Relaxed crystal structures

DyNiRh (Imma), relaxed in r2SCAN:
{"group": "Imma", "cell": {"a": 4.972, "b": 5.365, "c": 7.25}, "sites": [["Dy", "4e", 0, 0.25, 0.6199], ["Ni", "4c", 0.25, 0.25, 0.25], ["Rh", "4a", 0, 0, 0]]}

LaRhCu (Imma), relaxed in r2SCAN:
{"group": "Imma", "cell": {"a": 4.889, "b": 5.709, "c": 7.873}, "sites": [["La", "4e", 0, 0.25, 0.6194], ["Rh", "4a", 0, 0, 0], ["Cu", "4c", 0.25, 0.25, 0.25]]}

DyRhCu (Imma), relaxed in r2SCAN:
{"group": "Imma", "cell": {"a": 4.842, "b": 5.527, "c": 7.51}, "sites": [["Dy", "4e", 0, 0.25, 0.62], ["Cu", "4c", 0.25, 0.25, 0.25], ["Rh", "4a", 0, 0, 0]]}

HoTcAl (Imma), relaxed in r2SCAN:
{"group": "Imma", "cell": {"a": 5.328, "b": 5.525, "c": 7.537}, "sites": [["Ho", "4e", 0, 0.25, 0.6165], ["Tc", "4c", 0.25, 0.25, 0.25], ["Al", "4a", 0, 0, 0]]}

PrTcAl (Imma), relaxed in r2SCAN:
{"group": "Imma", "cell": {"a": 5.359, "b": 5.883, "c": 7.638}, "sites": [["Pr", "4e", 0, 0.25, 0.6167], ["Tc", "4c", 0.25, 0.25, 0.25], ["Al", "4a", 0, 0, 0]]}

SmNiIr (Imma), relaxed in r2SCAN:
{"group": "Imma", "cell": {"a": 5.102, "b": 5.398, "c": 7.342}, "sites": [["Sm", "4e", 0, 0.25, 0.6225], ["Ni", "4c", 0.25, 0.25, 0.25], ["Ir", "4a", 0, 0, 0]]}

ScNiRh (Imma), relaxed in r2SCAN:
{"group": "Imma", "cell": {"a": 4.804, "b": 5.233, "c": 7.05}, "sites": [["Sc", "4e", 0, 0.25, 0.6195], ["Ni", "4c", 0.25, 0.25, 0.25], ["Rh", "4a", 0, 0, 0]]}

HoTcAl (Imma), relaxed in PBEsol:
{"group": "Imma", "cell": {"a": 5.289, "b": 5.516, "c": 7.448}, "sites": [["Ho", "4e", 0, 0.25, 0.6158], ["Tc", "4c", 0.25, 0.25, 0.25], ["Al", "4a", 0, 0, 0]]}
